Relaxed structures: Ni3Sn4 with Ag on 2 of 9 Ni sites

The cell and atoms relaxed within their starting symmetry. The learned potential PET-MAD chose the sites of any additives.

The crystal (Ag2Ni7Sn12), relaxed in r2SCAN:
{"group": "P-1", "cell": {"a": 6.69, "b": 7.367, "c": 8.889, "alpha": 74.27, "beta": 72.42, "gamma": 77.94}, "sites": [["Ag", "2i", 0.3345, 0.1662, 0.3361], ["Ni", "1c", 0, 0.5, 0], ["Ni", "2i", 0.0061, 0.8297, 0.1049], ["Ni", "2i", 0.3261, 0.8398, 0.2256], ["Ni", "2i", 0.3425, 0.4937, 0.4329], ["Sn", "2i", 0.0158, 0.1549, 0.1901], ["Sn", "2i", 0.0283, 0.2875, 0.5842], ["Sn", "2i", 0.2993, 0.5292, 0.1232], ["Sn", "2i", 0.3001, 0.3906, 0.7696], ["Sn", "2i", 0.3457, 0.7978, 0.5306], ["Sn", "2i", 0.3588, 0.9562, 0.9108]]}
